Relaxed crystal structures

VRh6Zn5 (Cmmm), relaxed in r2SCAN:
{"group": "Cmmm", "cell": {"a": 4.22, "b": 12.624, "c": 5.985}, "sites": [["V", "2a", 0, 0, 0], ["Rh", "4l", 0, 0.5, 0.2452], ["Rh", "8n", 0, 0.1633, 0.2477], ["Zn", "2d", 0, 0, 0.5], ["Zn", "4i", 0, 0.3315, 0], ["Zn", "4j", 0, 0.3327, 0.5]]}

VRh2Al4 (I4/mmm), relaxed in r2SCAN:
{"group": "I4/mmm", "cell": {"a": 3.082, "c": 20.668}, "sites": [["V", "2a", 0, 0, 0], ["Rh", "4e", 0, 0, 0.1484], ["Al", "4e", 0, 0, 0.4249], ["Al", "4e", 0, 0, 0.2893]]}

VRhGa2 (P4/nmm), relaxed in r2SCAN:
{"group": "P4/nmm", "origin": 2, "cell": {"a": 3.15, "c": 11.286}, "sites": [["V", "2c", 0.25, 0.25, 0.0538], ["Rh", "2c", 0.25, 0.25, 0.3138], ["Ga", "2c", 0.25, 0.25, 0.8165], ["Ga", "2c", 0.25, 0.25, 0.5675]]}

VRhGa2 (Pmmn), relaxed in r2SCAN:
{"group": "Pmmn", "origin": 2, "cell": {"a": 3.078, "b": 3.234, "c": 11.257}, "sites": [["V", "2a", 0.25, 0.25, 0.0539], ["Rh", "2a", 0.25, 0.25, 0.3135], ["Ga", "2a", 0.25, 0.25, 0.8159], ["Ga", "2a", 0.25, 0.25, 0.5677]]}

VRh4Zn5 (Cmmm), relaxed in r2SCAN:
{"group": "Cmmm", "cell": {"a": 4.211, "b": 15.045, "c": 4.216}, "sites": [["V", "2a", 0, 0, 0], ["Rh", "4i", 0, 0.4012, 0], ["Rh", "4j", 0, 0.0995, 0.5], ["Zn", "2c", 0.5, 0, 0.5], ["Zn", "4i", 0, 0.2, 0], ["Zn", "4j", 0, 0.3009, 0.5]]}

VRh4Zn4Ga (Amm2), relaxed in r2SCAN:
{"group": "Amm2", "cell": {"a": 4.282, "b": 4.266, "c": 14.756}, "sites": [["V", "2a", 0, 0, 0], ["Rh", "2a", 0, 0, 0.403], ["Rh", "2a", 0, 0, 0.6035], ["Rh", "2b", 0.5, 0, 0.1047], ["Rh", "2b", 0.5, 0, 0.9038], ["Zn", "2b", 0.5, 0, 0.5036], ["Ga", "2a", 0, 0, 0.1992], ["Zn", "2a", 0, 0, 0.8038], ["Zn", "2b", 0.5, 0, 0.3054], ["Zn", "2b", 0.5, 0, 0.7042]]}

V4Rh16Zn19Ge (Pm), relaxed in r2SCAN:
{"group": "Pm", "cell": {"a": 8.476, "b": 8.476, "c": 7.762, "beta": 105.84}, "sites": [["V", "2c", 0.25, 0.2501, 0], ["V", "2c", 0.7492, 0.2506, 0.0014], ["Zn", "1a", -0.0001, 0, -0.0054], ["Zn", "1a", 0.4984, 0, 0.0035], ["Zn", "1b", 0.0001, 0.5, 0.0052], ["Zn", "1b", 0.5004, 0.5, 0.0014], ["Rh", "1a", 0.2966, 0, 0.2051], ["Rh", "1a", 0.8053, 0, 0.2068], ["Rh", "1b", 0.2996, 0.5, 0.1997], ["Rh", "1b", 0.7993, 0.5, 0.2014], ["Rh", "2c", 0.0509, 0.2454, 0.2053], ["Rh", "2c", 0.5489, 0.2501, 0.1989], ["Rh", "1a", 0.1989, 0, 0.7942], ["Rh", "1a", 0.7002, 0, 0.8081], ["Rh", "1b", 0.2002, 0.5, 0.8059], ["Rh", "1b", 0.7012, 0.5, 0.8044], ["Rh", "2c", 0.9515, 0.251, 0.804], ["Rh", "2c", 0.4491, 0.2493, 0.8036], ["Ge", "1a", 0.0967, 0, 0.3897], ["Zn", "1a", 0.5988, 0, 0.3975], ["Zn", "1b", 0.099, 0.5, 0.3973], ["Zn", "1b", 0.5996, 0.5, 0.4017], ["Zn", "2c", 0.3552, 0.2548, 0.4043], ["Zn", "2c", 0.8457, 0.2541, 0.4047], ["Zn", "1a", 0.8953, 0, 0.606], ["Zn", "1a", 0.406, 0, 0.6044], ["Zn", "1b", 0.9012, 0.5, 0.6049], ["Zn", "1b", 0.4007, 0.5, 0.6069], ["Zn", "2c", 0.1498, 0.2545, 0.6016], ["Zn", "2c", 0.6504, 0.2489, 0.6046]]}

VRh4Cd4Zn (Cmmm), relaxed in r2SCAN:
{"group": "Cmmm", "cell": {"a": 4.2, "b": 18.276, "c": 4.19}, "sites": [["V", "2a", 0, 0, 0], ["Rh", "4i", 0, 0.4192, 0], ["Rh", "4j", 0, 0.0809, 0.5], ["Zn", "2c", 0.5, 0, 0.5], ["Cd", "4i", 0, 0.1849, 0], ["Cd", "4j", 0, 0.3166, 0.5]]}

V6Rh27Cd17Zn12Ge (Fmm2), relaxed in r2SCAN:
{"group": "Fmm2", "cell": {"a": 12.731, "b": 12.584, "c": 24.077}, "sites": [["Rh", "4a", 0, 0, 0.5], ["Rh", "8d", 0.1669, 0, -0.0001], ["Rh", "8c", 0, 0.1583, -0.0003], ["Rh", "16e", 0.3334, 0.1578, -0.0004], ["V", "4a", 0, 0, 0.0618], ["V", "8d", 0.3357, 0, 0.0652], ["Zn", "8c", 0, 0.3316, 0.0616], ["Zn", "16e", 0.1668, 0.1685, 0.0617], ["V", "4a", 0, 0, 0.9319], ["V", "8d", 0.3336, 0, 0.9328], ["Zn", "8c", 0, 0.3316, 0.9378], ["Zn", "16e", 0.1669, 0.1686, 0.9379], ["Rh", "4a", 0, 0, 0.6223], ["Rh", "8d", 0.1656, 0, 0.1228], ["Rh", "8c", 0, 0.164, 0.1239], ["Rh", "16e", 0.3331, 0.1643, 0.1232], ["Rh", "4a", 0, 0, 0.378], ["Rh", "8d", 0.1666, 0, 0.8776], ["Rh", "8c", 0, 0.1642, 0.8765], ["Rh", "16e", 0.3332, 0.1647, 0.8761], ["Ge", "4a", 0, 0, 0.181], ["Cd", "8d", 0.3332, 0, 0.2011], ["Cd", "8c", 0, 0.3336, 0.2003], ["Cd", "16e", 0.1667, 0.1664, 0.2008], ["Cd", "4a", 0, 0, 0.7981], ["Cd", "8d", 0.3348, 0, 0.7982], ["Cd", "8c", 0, 0.3349, 0.7995], ["Cd", "16e", 0.1664, 0.166, 0.7993]]}

VRh4Zn3 (Im-3m), relaxed in r2SCAN:
{"group": "Im-3m", "cell": {"a": 5.973}, "sites": [["V", "2a", 0, 0, 0], ["Zn", "6b", 0, 0.5, 0.5], ["Rh", "8c", 0.25, 0.25, 0.25]]}

V6Rh28Cd7Zn18Si (Cm), relaxed in r2SCAN:
{"group": "Cm", "cell": {"a": 8.402, "b": 8.403, "c": 24.254, "beta": 94.97}, "sites": [["Cd", "2a", 0, 0, 0], ["Cd", "2a", 0.4997, 0, 0], ["Cd", "4b", 0.2495, 0.2487, -0.0011], ["Rh", "2a", 0.2691, 0, 0.0772], ["Rh", "2a", 0.7695, 0, 0.0783], ["Rh", "4b", 0.0193, 0.2499, 0.0777], ["Zn", "2a", 0.0349, 0, 0.1384], ["Zn", "2a", 0.5338, 0, 0.1384], ["V", "4b", 0.284, 0.2498, 0.1373], ["Rh", "2a", 0.2997, 0, 0.1999], ["Rh", "2a", 0.7997, 0, 0.2001], ["Rh", "4b", 0.0497, 0.25, 0.1999], ["Zn", "2a", 0.0655, 0, 0.2628], ["Zn", "2a", 0.5653, 0, 0.2628], ["Zn", "4b", 0.3154, 0.25, 0.2627], ["Rh", "2a", 0.3312, 0, 0.3262], ["Rh", "2a", 0.8312, 0, 0.3262], ["Rh", "4b", 0.0813, 0.25, 0.3261], ["Zn", "2a", 0.0965, 0, 0.3875], ["Zn", "2a", 0.5965, 0, 0.3874], ["V", "4b", 0.3465, 0.25, 0.3874], ["Rh", "2a", 0.3618, 0, 0.4488], ["Rh", "2a", 0.8618, 0, 0.4488], ["Rh", "4b", 0.1118, 0.25, 0.4487], ["Zn", "2a", 0.1275, 0, 0.512], ["Zn", "2a", 0.6276, 0, 0.5121], ["Zn", "4b", 0.3776, 0.25, 0.5121], ["Rh", "2a", 0.3931, 0, 0.5752], ["Rh", "2a", 0.8936, 0, 0.5752], ["Rh", "4b", 0.1434, 0.2497, 0.5752], ["Zn", "2a", 0.1587, 0, 0.6366], ["Zn", "2a", 0.6585, 0, 0.6361], ["V", "4b", 0.4088, 0.25, 0.6368], ["Rh", "2a", 0.4247, 0, 0.6978], ["Rh", "2a", 0.9231, 0, 0.6978], ["Rh", "4b", 0.1739, 0.2509, 0.6976], ["Zn", "2a", 0.1891, 0, 0.7585], ["Zn", "2a", 0.6896, 0, 0.761], ["Zn", "4b", 0.4404, 0.25, 0.7633], ["Rh", "2a", 0.4571, 0, 0.8255], ["Rh", "2a", 0.9545, 0, 0.8255], ["Rh", "4b", 0.206, 0.2513, 0.8257], ["Si", "2a", 0.2152, 0, 0.8632], ["Cd", "2a", 0.7252, 0, 0.9031], ["Cd", "4b", 0.4752, 0.25, 0.9026]]}
